Relaxed structures from a DFT study of Sn on N's site at the intrinsic stacking fault on (111) in AlN (F-43m)

They can include metastable forms, forms that only their symmetry keeps from distorting, and reference structures, such as a clean host or a free molecule. Many lattices were held, and may come from another functional. Learned potentials proposed many of the starting structures, and made any amorphous part.

A periodic cell with the fault and a point defect at one site (132 Al, 131 N and 1 Sn atoms, charge -1), relaxed in r2SCAN:
264
Lattice="9.2651 -5.3492 0 0 10.6984 0 0 0 27.6933" pbc="T T T"
Al 9.264 -5.348 0.022
Al 4.633 -2.674 0.016
Al 7.726 -2.678 0.027
Al 3.086 0.001 0.022
Al 6.177 -0.001 0.016
Al 9.264 0.004 0.016
Al 1.542 2.675 0.022
Al 4.623 2.671 0.027
Al 7.716 2.675 0.016
Al 6.173 5.348 0.016
Al 3.086 5.353 0.016
Al 1.542 8.033 0.027
N 9.263 -5.348 1.918
N 4.632 -2.675 1.912
N 7.722 -2.675 1.92
N 3.086 0.001 1.918
N 6.176 0 1.912
N 9.263 0.002 1.912
N 1.542 2.675 1.918
N 4.628 2.674 1.92
N 7.718 2.675 1.912
N 6.173 5.35 1.912
N 3.087 5.352 1.912
N 1.542 8.028 1.92
Al 6.176 -3.566 2.532
Al 1.542 -0.889 2.537
Al 4.632 -0.891 2.532
Al 7.72 -0.891 2.532
Al 0 1.783 2.537
Al 3.085 1.783 2.537
Al 6.174 1.783 2.532
Al 9.263 1.785 2.532
Al 1.542 4.46 2.531
Al 4.629 4.458 2.532
Al 7.718 4.458 2.531
Al 3.087 7.134 2.532
N 6.175 -3.566 4.424
N 1.542 -0.89 4.429
N 4.632 -0.891 4.425
N 7.72 -0.891 4.424
N -0.001 1.783 4.429
N 3.086 1.784 4.429
N 6.174 1.783 4.424
N 9.263 1.785 4.424
N 1.542 4.46 4.424
N 4.63 4.459 4.424
N 7.718 4.458 4.424
N 3.087 7.134 4.424
Al 7.719 -4.457 5.047
Al 3.087 -1.782 5.047
Al 6.176 -1.783 5.046
Al 9.264 -1.782 5.047
Al 4.631 0.892 5.047
Al 7.719 0.892 5.045
Al 3.086 3.567 5.047
Al 6.174 3.566 5.046
Al 9.263 3.567 5.047
Al 1.542 6.243 5.046
Al 4.631 6.242 5.045
Al 1.543 0.892 5.051
N 7.72 -4.457 6.936
N 3.087 -1.782 6.936
N 6.176 -1.783 6.935
N 9.264 -1.783 6.936
N 1.543 0.892 6.939
N 4.63 0.892 6.936
N 7.719 0.892 6.933
N 3.086 3.567 6.936
N 6.174 3.567 6.935
N 9.264 3.568 6.936
N 1.543 6.243 6.935
N 4.631 6.242 6.933
Al 9.264 -5.348 7.563
Al 4.631 -2.674 7.558
Al 7.72 -2.674 7.562
Al 3.087 0.001 7.563
Al 6.176 0.001 7.558
Al 9.263 0.001 7.558
Al 1.543 2.675 7.563
Al 4.63 2.675 7.562
Al 7.719 2.675 7.558
Al 3.087 5.35 7.558
Al 6.175 5.35 7.558
Al 1.543 8.025 7.562
N 9.264 -5.348 9.449
N 7.72 -2.674 9.449
N 3.087 0.001 9.449
N 6.175 0.003 9.442
N 9.262 0 9.442
N 1.543 2.675 9.449
N 4.631 2.675 9.449
N 7.721 2.674 9.442
N 3.089 5.349 9.442
N 6.175 5.352 9.442
N 1.543 8.025 9.449
N 4.63 8.024 9.442
Al 6.172 -3.564 10.073
Al 9.264 -3.565 10.079
Al 1.543 -0.891 10.078
Al 4.634 -0.893 10.068
Al 7.717 -0.889 10.073
Al 3.087 1.784 10.078
Al 6.179 1.785 10.073
Al 9.263 1.78 10.073
Al 1.543 4.462 10.068
Al 4.634 4.461 10.073
Al 7.716 4.457 10.068
Al 3.088 7.13 10.073
N 4.639 -0.895 11.945
N 1.543 4.467 11.945
N 7.712 4.454 11.945
N 6.169 -3.563 11.954
N 9.262 -3.565 11.967
N 7.714 -0.886 11.954
N 3.088 1.785 11.967
N 6.182 1.786 11.954
N 9.263 1.777 11.954
N 4.637 4.463 11.954
N 3.088 7.126 11.954
N 1.543 9.806 11.967
Al 3.102 -1.791 12.576
Al 6.178 -1.784 12.599
Al 9.263 -1.765 12.575
Al 1.543 0.892 12.598
Al 4.646 0.884 12.576
Al 7.72 0.892 12.603
Al 3.087 3.584 12.576
Al 6.172 3.565 12.599
Al 9.249 3.558 12.576
Al 1.543 6.245 12.599
Al 4.631 6.242 12.603
Al 7.705 6.233 12.576
N 3.115 -1.798 14.437
N 9.264 -1.75 14.437
N 4.659 0.876 14.437
N 3.087 3.599 14.437
N 9.236 3.551 14.437
N 7.692 6.225 14.437
N 6.183 -1.786 14.477
N 1.543 0.892 14.494
N 7.719 0.892 14.478
N 6.168 3.563 14.477
N 4.631 6.242 14.478
N 1.543 6.25 14.477
Al 9.205 -3.531 15.011
Al 3.146 1.818 15.011
Al 1.543 9.74 15.011
Al 4.636 -0.894 15.104
Al 7.721 -0.887 15.115
Al 6.177 1.781 15.115
Al 9.26 1.783 15.115
Al 1.543 4.464 15.104
Al 4.63 4.462 15.115
Al 7.714 4.456 15.104
Al 3.09 7.133 15.115
Al 6.173 7.13 15.115
N 9.176 -3.515 16.845
N 3.174 1.834 16.845
N 1.543 9.707 16.845
N 4.633 -0.892 16.987
N 7.719 -0.886 16.991
N 6.179 1.782 16.991
N 9.26 1.781 16.991
N 1.543 4.461 16.987
N 4.631 4.463 16.991
N 7.718 4.457 16.987
N 3.09 7.131 16.991
N 6.171 7.131 16.991
Al 1.542 0.893 17.119
Al 7.729 -4.462 17.629
Al 3.086 -1.771 17.629
Al 6.181 -1.786 17.621
Al 4.621 0.887 17.629
Al 7.719 0.892 17.621
Al 0.008 3.561 17.629
Al 3.078 3.561 17.629
Al 6.169 3.563 17.621
Al 9.264 3.578 17.629
Al 1.543 6.249 17.621
Al 4.631 6.242 17.621
N 6.213 -1.804 19.519
N 9.208 -1.64 19.528
Sn 1.543 0.893 19.455
N 4.783 0.869 19.528
N 7.719 0.892 19.509
N 9.168 3.447 19.528
N 6.137 3.545 19.519
N 3.143 3.71 19.528
N 4.631 6.242 19.509
N 7.568 6.218 19.528
N 1.543 6.285 19.519
N 3.182 8.796 19.528
Al 7.764 -2.7 20.147
Al 4.586 2.65 20.147
Al 1.542 8.077 20.147
Al 6.262 -0.039 20.152
Al 9.255 0.095 20.152
Al 7.642 2.62 20.152
Al 6.089 5.311 20.152
Al 3.096 5.445 20.152
Al 4.708 7.97 20.152
Al 3.411 -0.186 20.297
Al 1.543 3.05 20.297
Al 8.939 5.163 20.297
N 4.667 -2.686 22.062
N 7.736 -2.684 22.051
N 6.204 -0.024 22.062
N 4.613 2.665 22.051
N 7.683 2.663 22.062
N 6.146 5.325 22.062
N 0.006 5.387 22.062
N 3.079 5.388 22.062
N 1.542 8.045 22.051
N 3.177 -0.051 22.187
N 1.542 2.779 22.187
N 9.173 5.298 22.187
Al 1.542 -0.878 22.67
Al 7.75 -0.901 22.675
Al 0.01 1.777 22.67
Al 3.075 1.777 22.67
Al 6.15 1.762 22.674
Al 9.257 1.816 22.674
Al 4.6 4.448 22.674
Al 6.2 7.111 22.675
Al 3.093 7.165 22.674
Al 4.698 -0.929 22.752
Al 7.652 4.42 22.752
Al 1.543 4.536 22.752
N 1.542 -0.889 24.59
N 4.663 -0.91 24.631
N 7.734 -0.895 24.577
N 0 1.783 24.59
N 3.085 1.783 24.591
N 6.164 1.774 24.577
N 9.26 1.799 24.577
N 7.686 4.44 24.631
N 1.542 4.496 24.631
N 4.616 4.454 24.577
N 3.09 7.148 24.577
N 6.186 7.123 24.577
Al 3.089 -1.773 25.203
Al 6.202 -1.798 25.213
Al 1.542 0.892 25.2
Al 4.624 0.885 25.203
Al 7.719 0.892 25.187
Al 0.007 3.565 25.203
Al 3.077 3.565 25.203
Al 6.148 3.551 25.213
Al 9.26 3.576 25.203
Al 4.631 6.242 25.187
Al 7.725 6.235 25.203
Al 1.542 6.273 25.213
N 3.087 -1.781 27.102
N 6.186 -1.789 27.106
N 1.542 0.892 27.102
N 4.63 0.891 27.102
N 7.719 0.892 27.087
N 0 3.567 27.102
N 3.085 3.567 27.102
N 6.163 3.56 27.106
N 9.262 3.568 27.102
N 4.631 6.242 27.087
N 7.72 6.24 27.102
N 1.542 6.255 27.106

A periodic cell with the fault and a point defect at one site (132 Al, 131 N and 1 Sn atoms, charge -1), relaxed in r2SCAN:
264
Lattice="9.2651 -5.3492 0 0 10.6984 0 0 0 27.6933" pbc="T T T"
Al 7.768 -2.698 0.02
Al 6.266 -0.036 0.024
Al 9.255 0.1 0.024
Al 7.643 2.621 0.024
Al 4.587 2.651 0.02
Al 6.089 5.313 0.024
Al 3.099 5.449 0.024
Al 4.711 7.97 0.024
Al 1.545 8.081 0.02
Al 3.428 -0.192 0.175
Al 1.545 3.07 0.175
Al 8.926 5.157 0.175
N 4.67 -2.683 1.935
N 7.739 -2.68 1.923
N 6.207 -0.021 1.935
N 4.615 2.669 1.924
N 7.684 2.666 1.935
N 6.147 5.328 1.935
N 0.007 5.393 1.935
N 3.081 5.393 1.935
N 1.544 8.049 1.923
N 3.184 -0.05 2.067
N 1.544 2.789 2.067
N 9.17 5.299 2.067
Al 1.544 -0.873 2.544
Al 7.753 -0.898 2.548
Al 0.011 1.781 2.544
Al 3.077 1.781 2.544
Al 6.151 1.765 2.548
Al 9.258 1.821 2.548
Al 4.6 4.452 2.548
Al 6.202 7.114 2.548
Al 3.095 7.17 2.548
Al 4.703 -0.928 2.629
Al 7.65 4.422 2.629
Al 1.544 4.544 2.63
N 6.188 -3.572 4.451
N 1.544 -0.885 4.465
N 4.667 -0.907 4.508
N 7.736 -0.892 4.451
N 0.001 1.787 4.465
N 3.086 1.787 4.465
N 6.165 1.777 4.451
N 9.261 1.803 4.451
N 7.686 4.442 4.508
N 1.544 4.503 4.508
N 4.617 4.458 4.451
N 3.091 7.153 4.451
Al 7.727 -4.46 5.078
Al 3.091 -1.769 5.078
Al 6.205 -1.795 5.089
Al 1.544 0.896 5.075
Al 4.626 0.889 5.078
Al 7.721 0.896 5.061
Al 0.009 3.569 5.078
Al 3.078 3.569 5.078
Al 6.148 3.554 5.089
Al 9.262 3.58 5.078
Al 4.632 6.245 5.061
Al 1.544 6.279 5.09
N 7.721 -4.455 6.977
N 3.089 -1.778 6.977
N 6.188 -1.786 6.982
N 1.543 0.896 6.977
N 4.631 0.894 6.977
N 7.72 0.895 6.962
N 0.001 3.57 6.977
N 3.086 3.57 6.977
N 6.164 3.563 6.982
N 9.263 3.572 6.977
N 4.632 6.245 6.962
N 1.544 6.259 6.982
Al 4.635 -2.672 7.585
Al 7.728 -2.675 7.597
Al 0 0.004 7.591
Al 3.087 0.004 7.591
Al 6.178 0.002 7.585
Al 1.543 2.678 7.591
Al 4.624 2.674 7.597
Al 7.718 2.678 7.585
Al 0 5.356 7.585
Al 3.087 5.356 7.585
Al 6.174 5.351 7.585
Al 1.544 8.036 7.597
N 4.633 -2.673 9.481
N 7.723 -2.674 9.49
N -0.001 0.003 9.487
N 3.087 0.003 9.487
N 6.177 0.002 9.481
N 9.264 0.004 9.481
N 1.543 2.677 9.487
N 4.629 2.675 9.49
N 7.719 2.676 9.481
N 3.088 5.353 9.481
N 6.175 5.351 9.481
N 1.543 8.029 9.49
Al 6.176 -3.565 10.102
Al 1.543 -0.888 10.107
Al 4.633 -0.89 10.101
Al 7.721 -0.889 10.102
Al 0 1.785 10.106
Al 3.086 1.785 10.106
Al 6.176 1.784 10.102
Al 9.264 1.786 10.102
Al 1.543 4.461 10.101
Al 4.631 4.46 10.102
Al 7.719 4.459 10.101
Al 3.088 7.135 10.102
N 6.175 -3.566 11.994
N 1.543 -0.891 11.998
N 4.632 -0.891 11.994
N 7.72 -0.891 11.994
N -0.001 1.783 11.997
N 3.087 1.783 11.998
N 6.176 1.783 11.994
N 9.264 1.783 11.994
N 1.543 4.459 11.994
N 4.632 4.459 11.994
N 7.719 4.458 11.994
N 3.088 7.132 11.994
Al 7.719 -4.458 12.616
Al 3.088 -1.784 12.616
Al 6.177 -1.783 12.616
Al 9.264 -1.782 12.616
Al 1.543 0.892 12.619
Al 4.633 0.892 12.616
Al 7.72 0.892 12.617
Al 3.088 3.567 12.616
Al 6.175 3.566 12.616
Al 9.264 3.566 12.616
Al 1.543 6.242 12.616
Al 4.632 6.241 12.617
N 6.176 -1.784 14.495
N 9.263 -1.783 14.495
N 1.544 0.891 14.496
N 4.634 0.891 14.494
N 7.72 0.891 14.495
N 3.089 3.566 14.495
N 6.176 3.565 14.495
N 1.544 6.24 14.495
N 4.632 6.24 14.495
N 7.719 6.24 14.494
N -0.001 8.913 14.495
N 3.088 8.913 14.495
Al 9.263 -3.566 15.108
Al 4.631 -0.892 15.108
Al 7.719 -0.891 15.112
Al 3.089 1.783 15.108
Al 6.178 1.783 15.112
Al 1.544 4.456 15.108
Al 4.633 4.458 15.112
Al 7.721 4.457 15.108
Al -0.001 7.13 15.112
Al 3.088 7.13 15.112
Al 6.175 7.132 15.112
Al 1.544 9.804 15.108
N 9.263 -3.567 16.983
N 4.629 -0.891 16.983
N 7.717 -0.891 16.989
N 3.09 1.782 16.983
N 6.18 1.784 16.989
N 1.544 4.452 16.983
N 4.636 4.458 16.989
N 7.724 4.458 16.983
N 0 7.127 16.989
N 3.088 7.127 16.989
N 6.173 7.133 16.99
N 1.544 9.803 16.983
Al 6.17 -1.781 17.606
Al 9.263 -1.784 17.602
Al 1.544 0.89 17.596
Al 4.634 0.891 17.602
Al 7.721 0.89 17.617
Al 3.09 3.565 17.602
Al 6.184 3.569 17.606
Al 1.544 6.231 17.605
Al 4.632 6.239 17.617
Al 7.719 6.241 17.602
Al 0 8.912 17.602
Al 3.088 8.912 17.602
N 7.718 -4.454 19.484
N 6.161 -1.775 19.486
N 9.26 -1.784 19.484
N 1.545 0.89 19.477
N 4.636 0.895 19.484
N 7.721 0.89 19.504
N 3.094 3.565 19.484
N 6.193 3.574 19.486
N 1.545 6.221 19.486
N 4.633 6.24 19.504
N 0.003 8.909 19.484
N 3.086 8.909 19.484
Al 7.704 -2.666 20.103
Al 3.091 -0.002 20.104
Al 6.173 0.003 20.136
Al 1.545 2.676 20.104
Al 4.65 2.683 20.103
Al 7.727 2.675 20.136
Al -0.001 5.342 20.136
Al 3.09 5.342 20.136
Al 9.263 5.347 20.104
Al 6.182 5.352 20.136
Al 1.545 8.003 20.103
Al 4.627 8.025 20.136
N 7.684 -2.653 21.971
N 3.091 -0.001 21.982
N 6.169 0.007 22.022
N 9.263 -0.011 22.022
N 1.545 2.676 21.982
N 4.67 2.696 21.971
N 7.732 2.678 22.022
N 3.092 5.338 22.022
N 6.185 5.357 22.022
N 1.545 7.981 21.971
N 4.623 8.027 22.022
N -0.001 10.697 21.982
Al 9.223 -3.542 22.563
Al 3.132 1.808 22.563
Al 1.545 9.758 22.563
Al 6.172 -3.558 22.659
Al 4.626 -0.887 22.661
Al 7.712 -0.89 22.659
Al 6.183 1.791 22.659
Al 1.545 4.449 22.661
Al 4.643 4.459 22.659
Al 7.729 4.462 22.661
Al 0.005 7.123 22.659
Al 3.085 7.123 22.659
N 9.193 -3.522 24.409
N 3.163 1.827 24.409
N 1.545 9.723 24.409
N 6.173 -3.56 24.545
N 7.716 -0.889 24.545
N 6.182 1.789 24.545
N 4.639 4.461 24.546
N 0.002 7.128 24.545
N 3.088 7.127 24.545
N 4.632 -0.889 24.551
N 1.545 4.457 24.551
N 7.723 4.46 24.551
Al 1.545 0.893 24.768
Al 7.729 -4.459 25.19
Al 3.088 -1.774 25.19
Al 6.18 -1.783 25.189
Al 4.626 0.89 25.19
Al 7.722 0.893 25.181
Al 0.007 3.563 25.191
Al 3.083 3.563 25.191
Al 6.175 3.566 25.189
Al 1.545 6.245 25.189
Al 4.633 6.242 25.181
Al 0.001 8.924 25.19
N 6.216 -1.802 27.087
N 9.209 -1.635 27.092
Sn 1.545 0.896 27.09
N 4.787 0.872 27.092
N 7.721 0.895 27.071
N 9.169 3.448 27.092
N 6.139 3.547 27.087
N 3.146 3.714 27.092
N 4.633 6.244 27.072
N 7.568 6.221 27.092
N 1.545 6.289 27.087
N 3.185 8.797 27.092

A periodic cell with the fault and a point defect at one site (132 Al, 131 N and 1 Sn atoms, charge -1), relaxed in r2SCAN:
264
Lattice="9.2651 -5.3492 0 0 10.6984 0 0 0 27.6933" pbc="T T T"
Al 7.728 -2.681 0.017
Al 3.082 -0.005 0.017
Al 6.178 -0.002 0.008
Al 1.538 2.668 0.017
Al 4.631 2.672 0.016
Al 7.723 2.681 0.017
Al 3.089 5.348 0.008
Al 6.185 5.344 0.018
Al 0.001 5.35 0.016
Al 1.544 8.03 0.017
Al 4.636 8.021 0.016
N 4.671 -2.698 1.914
N 7.664 -2.532 1.919
N 3.242 -0.024 1.919
N 6.177 -0.002 1.898
N 7.625 2.551 1.919
N 4.595 2.651 1.914
N 1.602 2.818 1.919
N 3.089 5.348 1.899
N 6.024 5.325 1.919
N 0 5.392 1.914
N 1.641 7.901 1.919
Sn 0 10.697 1.915
Al 4.721 -0.932 2.545
Al 7.711 -0.796 2.545
Al 6.098 1.725 2.545
Al 3.043 1.755 2.541
Al 4.544 4.417 2.545
Al 1.555 4.553 2.545
Al 3.167 7.074 2.545
Al 6.223 7.104 2.541
Al 0 7.184 2.541
Al 0.001 2.174 2.694
Al 7.382 4.26 2.694
Al 1.884 9.61 2.694
N 3.07 1.771 4.444
N 6.195 7.121 4.444
N 0 7.152 4.444
N 4.663 -0.918 4.456
N 7.728 -0.854 4.456
N 6.14 1.769 4.456
N 4.602 4.431 4.456
N 1.537 4.495 4.456
N 3.125 7.118 4.456
N 0 1.892 4.586
N 7.625 4.401 4.586
N 1.639 9.751 4.587
Al 6.209 -1.795 5.068
Al 1.532 0.884 5.064
Al 4.607 0.868 5.068
Al 7.714 0.924 5.068
Al 6.106 3.524 5.15
Al 0 3.646 5.15
Al 3.056 3.554 5.068
Al 4.658 6.217 5.068
Al 7.733 6.233 5.064
Al 1.551 6.273 5.068
Al 0 8.928 5.064
Al 3.159 8.873 5.15
N 6.192 -1.789 6.972
N 1.542 0.889 6.986
N 4.62 0.88 6.972
N 7.718 0.906 6.972
N 6.142 3.545 7.029
N 0 3.605 7.029
N 3.073 3.56 6.972
N 4.644 6.229 6.972
N 7.722 6.239 6.986
N 1.547 6.255 6.972
N 0 8.916 6.986
N 3.123 8.894 7.029
Al 7.73 -2.678 7.601
Al 3.082 -0.008 7.601
Al 6.177 -0.001 7.582
Al 1.534 2.672 7.601
Al 4.604 2.657 7.612
Al 7.717 2.683 7.601
Al 3.088 5.348 7.582
Al 6.183 5.341 7.601
Al 0 5.381 7.612
Al 1.547 8.032 7.601
Al 4.661 8.006 7.612
Al 0 10.697 7.597
N 7.722 -2.675 9.501
N 0 -0.001 9.5
N 3.087 -0.003 9.501
N 6.176 -0.001 9.484
N 1.542 2.674 9.501
N 4.62 2.667 9.505
N 7.719 2.675 9.501
N 3.088 5.348 9.484
N 6.177 5.347 9.501
N 0 5.362 9.505
N 1.545 8.024 9.501
N 4.644 8.016 9.505
Al 4.634 -0.895 10.109
Al 7.721 -0.89 10.109
Al 0 1.781 10.115
Al 3.081 1.778 10.12
Al 6.174 1.781 10.109
Al 1.544 4.46 10.109
Al 4.63 4.455 10.109
Al 7.721 4.457 10.115
Al 0 7.14 10.12
Al 3.091 7.13 10.109
Al 6.184 7.127 10.12
Al 1.543 9.806 10.115
N 6.179 -3.568 12.012
N 1.544 -0.892 12.01
N 4.634 -0.893 12.005
N 7.72 -0.891 12.005
N 0 1.782 12.01
N 3.086 1.781 12.012
N 6.176 1.781 12.005
N 1.545 4.458 12.005
N 4.631 4.456 12.005
N 7.721 4.457 12.01
N 0 7.134 12.012
N 3.089 7.13 12.005
Al 7.722 -4.459 12.628
Al 6.177 -1.784 12.625
Al 1.543 0.89 12.628
Al 4.632 0.89 12.625
Al 7.72 0.891 12.625
Al 0 3.567 12.624
Al 3.088 3.565 12.625
Al 6.176 3.564 12.624
Al 1.545 6.24 12.625
Al 4.633 6.239 12.625
Al 0 8.915 12.628
Al 3.089 8.914 12.624
N 7.721 -4.459 14.509
N 3.09 -1.785 14.506
N 6.177 -1.784 14.507
N 1.545 0.89 14.509
N 4.633 0.89 14.507
N 7.721 0.89 14.507
N 0 3.566 14.506
N 3.089 3.565 14.507
N 6.176 3.564 14.506
N 1.545 6.239 14.507
N 4.633 6.239 14.507
N 0 8.914 14.509
Al 6.176 -3.567 15.118
Al 1.545 -0.893 15.118
Al 4.633 -0.893 15.119
Al 7.721 -0.893 15.119
Al 0.001 1.782 15.118
Al 3.09 1.782 15.118
Al 6.177 1.781 15.119
Al 1.545 4.457 15.119
Al 4.633 4.457 15.119
Al 7.721 4.456 15.118
Al 0 7.13 15.118
Al 3.089 7.131 15.119
N 6.176 -3.567 16.998
N 1.545 -0.893 16.996
N 4.633 -0.892 16.998
N 7.721 -0.894 16.998
N 0.001 1.781 16.996
N 3.091 1.783 16.998
N 6.179 1.782 16.998
N 1.546 4.456 16.998
N 4.634 4.457 16.998
N 7.722 4.456 16.996
N 0.001 7.129 16.998
N 3.088 7.131 16.998
Al 7.721 -4.459 17.61
Al 3.088 -1.784 17.611
Al 6.176 -1.784 17.615
Al 1.546 0.891 17.61
Al 4.635 0.891 17.615
Al 7.722 0.889 17.615
Al 0.001 3.563 17.611
Al 3.091 3.566 17.615
Al 6.179 3.565 17.611
Al 1.545 6.238 17.615
Al 4.632 6.24 17.615
Al 0.001 8.913 17.61
N 7.721 -4.458 19.495
N 3.086 -1.782 19.495
N 6.175 -1.783 19.501
N 1.547 0.891 19.495
N 4.637 0.892 19.501
N 7.722 0.887 19.501
N 0.001 3.561 19.495
N 3.093 3.566 19.501
N 6.182 3.567 19.495
N 1.545 6.236 19.501
N 4.631 6.241 19.501
N 0.001 8.912 19.495
Al 4.627 -2.672 20.127
Al 7.72 -2.675 20.125
Al 0.001 -0.001 20.119
Al 3.091 0 20.124
Al 6.178 -0.001 20.137
Al 1.547 2.674 20.125
Al 4.641 2.677 20.127
Al 7.723 2.671 20.125
Al 0.001 5.34 20.127
Al 3.09 5.348 20.137
Al 6.176 5.349 20.124
Al 1.545 8.02 20.124
N 4.618 -2.667 22.008
N 7.717 -2.676 22.006
N 0.001 -0.002 21.999
N 3.093 0.004 22.006
N 6.178 -0.001 22.024
N 1.551 2.673 22.006
N 4.649 2.682 22.008
N 7.725 2.668 22.006
N 0.001 5.329 22.008
N 3.09 5.348 22.024
N 6.175 5.353 22.006
N 1.543 8.017 22.006
Al 6.16 -3.557 22.625
Al 1.548 -0.895 22.625
Al 0.001 1.785 22.625
Al 3.107 1.792 22.625
Al 7.719 4.455 22.625
Al 0.001 7.11 22.625
Al 4.629 -0.889 22.656
Al 7.721 -0.899 22.656
Al 6.184 1.783 22.656
Al 1.547 4.45 22.656
Al 4.638 4.461 22.656
Al 3.084 7.133 22.656
N 6.14 -3.546 24.492
N 1.547 -0.894 24.502
N 4.626 -0.886 24.543
N 7.719 -0.904 24.543
N 0.001 1.784 24.502
N 3.127 1.803 24.493
N 6.188 1.784 24.543
N 1.548 4.446 24.543
N 4.642 4.463 24.543
N 7.72 4.455 24.502
N 0.001 7.087 24.492
N 3.079 7.133 24.543
Al 7.68 -4.435 25.082
Al 1.588 0.914 25.082
Al 0.001 8.864 25.082
Al 6.168 -1.783 25.181
Al 4.64 0.898 25.181
Al 7.726 0.881 25.181
Al 0.001 3.556 25.182
Al 3.099 3.566 25.181
Al 6.185 3.569 25.182
Al 1.541 6.23 25.181
Al 4.628 6.247 25.181
Al 3.082 8.918 25.182
N 1.619 0.932 26.928
N 7.648 6.282 26.928
N 0.001 8.829 26.928
N 6.172 -1.783 27.067
N 4.638 0.894 27.067
N 7.723 0.884 27.067
N 0.001 3.563 27.072
N 3.095 3.566 27.067
N 6.179 3.565 27.072
N 1.544 6.233 27.067
N 4.629 6.243 27.067
N 3.088 8.914 27.072
Al 0.001 10.697 27.286
